Relaxed structures: Fm-3m TiN(100) on P4/mmm FeNi(101)

6 cells of TiN(100) on 5 of FeNi(101), with [03-1] along [12-1]; the film is strained by +2.2% and −1.6% in the plane and +0.1% along its normal. The learned potential PET-MAD placed the film on the substrate, for up to three pairs of terminations. DFT then relaxed up to 6 Å on each side of the interface, with the rest of the substrate held and the rest of the film rigid, and the same atoms of each slab alone.

The interface (30 Fe, 36 N, 30 Ni and 36 Ti atoms), relaxed in r2SCAN+rVV10:
132
Lattice="-4.9959 4.3291 0 -7.4938 -4.3291 0 0 0 36" pbc="T T F"
Fe -6.245 -3.598 6.51
Ni -9.992 -1.434 6.51
Ni -7.494 -1.434 6.51
Ni -4.996 -1.434 6.51
Ni -2.498 -1.434 6.51
Fe -8.743 0.731 6.51
Fe -6.245 0.731 6.51
Fe -3.747 0.731 6.51
Fe -1.249 0.731 6.51
Ni -4.996 2.895 6.51
Ni -7.494 -4.322 8.55
Fe -8.743 -2.157 8.55
Fe -6.245 -2.157 8.55
Fe -3.747 -2.157 8.55
Ni -9.992 0.007 8.55
Ni -7.494 0.007 8.55
Ni -4.996 0.008 8.55
Ni -2.498 0.008 8.55
Fe -6.245 2.172 8.55
Fe -3.747 2.172 8.55
Ni -7.494 -2.88 10.59
Ni -4.996 -2.88 10.59
Fe -11.241 -0.716 10.59
Fe -8.743 -0.716 10.59
Fe -6.245 -0.716 10.59
Fe -3.747 -0.716 10.59
Fe -1.249 -0.716 10.59
Ni -7.494 1.449 10.59
Ni -4.996 1.449 10.59
Ni -2.498 1.449 10.59
Ni -5.008 -1.406 12.636
Ni -2.502 -1.407 12.611
Fe -11.217 0.729 12.589
Fe -8.734 0.722 12.639
Fe -1.26 0.747 12.608
Ni -4.995 2.893 12.624
Ni -10.004 -1.457 12.656
Ni -7.515 -1.437 12.654
Fe -6.271 0.718 12.656
Fe -3.794 0.753 12.66
Ni -7.482 -4.264 14.56
Fe -6.265 -2.107 14.632
Fe -3.724 -2.123 14.592
Ni -9.987 0 14.642
Ni -2.531 0.096 14.639
Fe -6.241 2.147 14.61
Fe -8.806 -2.116 14.789
Ni -7.516 -0.029 14.798
Ni -5.039 0.034 14.814
Fe -3.79 2.181 14.811
Fe -1.215 -0.674 16.405
Ni -4.985 -2.814 16.489
Ni -7.493 -2.834 16.629
Fe -11.269 -0.557 16.631
Ni -7.477 1.519 16.631
Fe -3.704 -0.761 16.657
Fe -6.212 -0.747 17.003
Fe -8.813 -0.546 16.993
Ni -2.465 1.379 17.041
Ni -5.044 1.559 17.032
Ti -5.006 -2.795 18.902
Ti -1.272 -0.631 18.866
N -6.879 -3.899 19.008
Ti -7.926 -2.117 19.05
N -3.154 -1.7 19.012
Ti -10.859 -1.371 19.046
N -6.065 -0.983 19.014
N -8.958 -0.293 19.005
N -2.306 1.175 19.039
N -5.218 1.882 19.039
Ti -4.167 0.092 19.062
Ti -7.084 0.847 19.051
Ti -6.886 -3.885 21.133
N -5.013 -2.798 21.073
N -7.928 -2.077 21.105
Ti -3.144 -1.714 21.142
N -10.841 -1.358 21.109
Ti -6.067 -1.014 21.122
N -1.266 -0.634 21.086
Ti -8.981 -0.267 21.114
N -4.186 0.09 21.116
N -7.095 0.811 21.105
Ti -2.28 1.161 21.148
Ti -5.227 1.917 21.148
N -6.888 -3.879 23.247
Ti -5.001 -2.791 23.233
Ti -7.928 -2.078 23.22
N -3.143 -1.716 23.249
Ti -10.861 -1.36 23.227
N -6.055 -0.997 23.241
Ti -1.283 -0.64 23.246
N -8.971 -0.272 23.239
Ti -4.182 0.086 23.226
Ti -7.084 0.821 23.218
N -2.31 1.173 23.246
N -5.223 1.893 23.247
N -5.015 -2.798 25.331
N -7.929 -2.076 25.331
N -10.843 -1.355 25.331
N -1.268 -0.633 25.331
N -4.182 0.088 25.331
N -7.096 0.81 25.331
Ti -6.891 -3.879 25.36
Ti -3.144 -1.714 25.36
Ti -6.058 -0.993 25.36
Ti -8.973 -0.272 25.36
Ti -2.311 1.171 25.36
Ti -5.226 1.893 25.36
Ti -5.016 -2.797 27.438
Ti -7.93 -2.076 27.438
Ti -10.844 -1.354 27.438
Ti -1.269 -0.633 27.438
Ti -4.183 0.089 27.438
Ti -7.097 0.81 27.438
N -6.887 -3.88 27.459
N -3.14 -1.716 27.459
N -6.054 -0.994 27.459
N -8.969 -0.273 27.459
N -2.308 1.171 27.459
N -5.222 1.892 27.459
Ti -6.888 -3.88 29.438
Ti -3.141 -1.715 29.438
Ti -6.055 -0.994 29.438
Ti -8.969 -0.272 29.438
Ti -2.308 1.171 29.438
Ti -5.222 1.892 29.438
N -5.012 -2.796 29.618
N -7.926 -2.075 29.618
N -10.841 -1.353 29.618
N -1.265 -0.631 29.618
N -4.179 0.09 29.618
N -7.094 0.812 29.618

The strained slab of Fm-3m TiN(100) alone (36 N and 36 Ti atoms), relaxed in r2SCAN+rVV10:
72
Lattice="-4.9959 4.3291 0 -7.4938 -4.3291 0 0 0 24" pbc="T T F"
N -7.49 -4.212 6.688
N -3.743 -2.047 6.688
N -6.657 -1.326 6.688
N -9.572 -0.604 6.688
N -2.91 0.839 6.688
N -5.825 1.561 6.688
Ti -5.617 -3.129 6.857
Ti -8.531 -2.408 6.857
Ti -1.87 -0.965 6.857
Ti -4.784 -0.243 6.857
Ti -7.698 0.478 6.857
Ti -3.951 2.643 6.857
N -5.617 -3.129 8.829
N -8.531 -2.408 8.829
N -1.869 -0.965 8.829
N -4.784 -0.243 8.829
N -7.698 0.478 8.829
N -3.951 2.643 8.829
Ti -7.49 -4.211 8.874
Ti -3.743 -2.047 8.874
Ti -6.657 -1.325 8.874
Ti -9.571 -0.603 8.874
Ti -2.91 0.839 8.873
Ti -5.825 1.561 8.874
Ti -5.616 -3.129 10.923
Ti -8.531 -2.408 10.924
Ti -1.869 -0.965 10.924
Ti -4.783 -0.243 10.923
Ti -7.698 0.479 10.923
Ti -3.95 2.643 10.924
N -7.49 -4.211 10.976
N -3.743 -2.047 10.976
N -6.657 -1.325 10.976
N -9.571 -0.604 10.976
N -2.91 0.839 10.976
N -5.824 1.561 10.976
N -5.615 -3.129 13.043
N -8.529 -2.408 13.043
N -1.868 -0.965 13.043
N -4.782 -0.243 13.043
N -7.696 0.478 13.043
N -3.95 2.643 13.043
Ti -7.491 -4.211 13.073
Ti -3.744 -2.046 13.073
Ti -6.658 -1.325 13.073
Ti -9.573 -0.603 13.073
Ti -2.912 0.84 13.073
Ti -5.826 1.561 13.073
N -7.487 -4.212 15.172
Ti -5.616 -3.129 15.151
Ti -8.53 -2.407 15.151
N -3.74 -2.047 15.172
N -6.655 -1.326 15.172
Ti -1.869 -0.964 15.151
N -9.569 -0.604 15.172
Ti -4.783 -0.243 15.151
Ti -7.698 0.479 15.151
N -2.908 0.839 15.172
N -5.822 1.56 15.172
Ti -3.951 2.643 15.151
Ti -7.488 -4.211 17.15
Ti -3.741 -2.047 17.15
Ti -6.655 -1.325 17.15
Ti -9.569 -0.604 17.15
Ti -2.908 0.839 17.15
Ti -5.823 1.561 17.15
N -5.612 -3.128 17.331
N -8.527 -2.406 17.331
N -1.865 -0.963 17.331
N -4.78 -0.242 17.331
N -7.694 0.48 17.331
N -3.947 2.644 17.331
